Relaxed structures from a DFT study of the aqueous equilibrium [Cu(NH2OH)(H2O)3]⁺ + NH2OH ⇌ [Cu(NH2OH)2]⁺ + 3 H2O; ligand, in any protonation state: hydroxylamine

They can include metastable forms and fragments. Learned potentials proposed many of the starting structures.

A dissolved species (1 Cu, 8 H, 2 N and 3 O atoms, charge +1, singlet), relaxed in B3LYP-D4 in a continuum of water:
14
pbc="F F F"
Cu -0.035 0.299 -0.385
N -1.844 -0.172 -0.933
O -2.392 0.387 -2.128
H -1.919 -1.19 -1.046
H -2.507 0.076 -0.188
N 1.784 0.943 -0.063
O 2.435 0.38 1.073
H 1.801 1.96 0.071
H 2.394 0.753 -0.866
O 0.247 -1.114 1.613
H -1.691 0.943 -2.503
H 1.766 -0.24 1.449
H 0.259 -2.079 1.508
H -0.299 -0.946 2.398

A dissolved species (1 Cu, 6 H, 2 N and 2 O atoms, charge +1, singlet), relaxed in B3LYP-D4 in a continuum of water:
11
pbc="F F F"
Cu 0.123 -0.026 0.205
N 0.11 -1.465 -1.082
O 0.721 -1.091 -2.309
H -0.855 -1.763 -1.281
H 0.604 -2.288 -0.714
N 0.141 1.409 1.502
O -1.096 2.028 1.854
H 0.77 2.166 1.204
H 0.521 1.064 2.392
H -1.711 1.833 1.128
H 0.672 -1.866 -2.899

A dissolved species (1 Cu, 10 H, 2 N and 4 O atoms, charge +1, singlet), relaxed in B3LYP-D4 in a continuum of water:
17
pbc="F F F"
Cu 0.238 0.517 0.268
N -0.23 0.037 2.13
O -0.693 -1.309 2.194
H 0.575 0.123 2.762
H -0.971 0.639 2.508
N 0.995 1.435 -1.311
O 0.29 1.061 -2.492
H 0.936 2.456 -1.22
H 1.985 1.205 -1.453
O 0.649 -1.882 -0.24
O -1.89 0.194 -0.873
H -2.085 -0.755 -0.919
H 1.594 -2.084 -0.162
H -1.486 0.405 -1.734
H 0.276 -2.11 0.632
H 0.63 1.606 -3.225
H -0.815 -1.537 3.134

A dissolved species (1 Cu, 8 H, 2 N and 3 O atoms, charge +1, singlet), relaxed in B3LYP-D4 in a continuum of water:
14
pbc="F F F"
Cu -0.321 -0.174 0.586
N 1.104 0.641 1.633
O 2.163 1.133 0.821
H 0.743 1.424 2.193
H 1.5 -0.037 2.297
N -1.91 -1.083 -0.115
O -2.04 -1.09 -1.534
H -2.77 -0.657 0.247
H -1.937 -2.066 0.181
O 0.321 0.187 -1.763
H 1.125 -0.262 -2.069
H 2.831 1.511 1.421
H -1.224 -0.635 -1.85
H 0.414 1.109 -2.05

A dissolved species with 12 outer waters (1 Cu, 32 H, 2 N and 15 O atoms, charge +1, singlet), relaxed in B3LYP-D4 in a continuum of water:
50
pbc="F F F"
Cu 1.639 0.142 -0.603
N -0.274 0.018 -0.852
O -0.899 0.936 -1.747
H -0.497 -0.915 -1.211
H -0.781 0.104 0.042
N 3.565 0.173 -0.362
O 4.059 -0.677 0.671
H 3.879 1.123 -0.131
H 4.067 -0.093 -1.216
O 1.864 -1.8 1.542
H -0.17 1.554 -2.067
H 3.245 -1.16 1.017
H 1.306 -2.316 0.913
H 1.273 -1.136 1.972
O -3.529 -1.847 0.789
H -3.945 -2.511 1.359
H -3.022 -2.35 0.103
O 1.017 2.543 -2.476
H 1.661 2.159 -3.091
H 1.549 2.878 -1.703
O 0.382 0.204 2.684
H -0.542 0.271 2.325
H 0.285 0.141 3.646
O -4.725 -0.106 -1.089
H -4.142 -0.36 -1.837
H -4.461 -0.725 -0.374
O 2.441 3.44 -0.373
H 2.298 4.386 -0.218
H 2.277 3.003 0.505
O -3.101 2.03 -0.314
H -3.77 1.359 -0.59
H -2.329 1.823 -0.879
O -2.106 -2.918 -1.287
H -2.446 -3.746 -1.658
H -2.297 -2.223 -1.966
O 4.59 1.177 2.69
H 4.509 0.419 2.069
H 4.618 0.777 3.572
O -2.095 0.346 1.659
H -2.588 -0.476 1.428
H -2.468 1.04 1.066
O 2.115 2.296 2.056
H 1.464 1.581 2.237
H 2.984 1.923 2.33
O 0.479 -3.31 -0.303
H -0.433 -3.167 -0.648
H 0.525 -4.255 -0.095
O -2.698 -0.795 -2.937
H -2.047 -0.085 -2.742
H -2.728 -0.875 -3.903

A dissolved species with 12 outer waters (1 Cu, 34 H, 2 N and 16 O atoms, charge +1, singlet), relaxed in B3LYP-D4 in a continuum of water:
53
pbc="F F F"
Cu 0.458 1.435 -0.491
N 0.105 1.048 1.356
O 0.091 -0.348 1.668
H 0.813 1.474 1.979
H -0.815 1.436 1.638
N 0.862 1.911 -2.31
O -0.287 2.26 -3.085
H 1.504 2.711 -2.357
H 1.339 1.124 -2.797
O 2.183 -1.539 0.293
O -2.521 0.705 -2.467
H -2.167 -0.212 -2.416
H 2.847 -0.839 0.202
H -1.74 1.267 -2.663
H 1.47 -1.137 0.839
H -0.056 2.036 -4.034
H 0.039 -0.412 2.678
O -2.077 -1.677 0.633
H -2.28 -2.435 1.201
H -1.293 -1.233 1.038
O 4.776 -0.184 -4.029
H 5.149 -0.949 -4.494
H 5.203 -0.2 -3.158
O -1.566 -1.881 -2.034
H -1.78 -1.917 -1.068
H -2.078 -2.596 -2.441
O -2.566 2.01 2.035
H -3.02 1.549 1.276
H -2.798 2.948 1.959
O 1.814 1.728 3.724
H 1.247 1.007 4.078
H 2.71 1.359 3.714
O -3.643 0.555 0.052
H -3.258 0.739 -0.839
H -3.22 -0.294 0.309
O -0.052 -0.262 4.271
H 0.057 -1.096 4.788
H -0.965 0.082 4.449
O 0.444 1.315 -5.473
H 1.061 0.665 -5.055
H 1.003 1.885 -6.022
O -2.522 0.849 4.509
H -2.622 1.265 3.617
H -3.256 0.219 4.58
O 2 -0.257 -3.887
H 2.984 -0.271 -3.919
H 1.724 -1.016 -3.309
O 1.186 -2.229 -2.213
H 0.207 -2.134 -2.152
H 1.524 -1.982 -1.32
O 0.274 -2.593 5.695
H 0.5 -3.344 5.124
H 1.007 -2.543 6.329
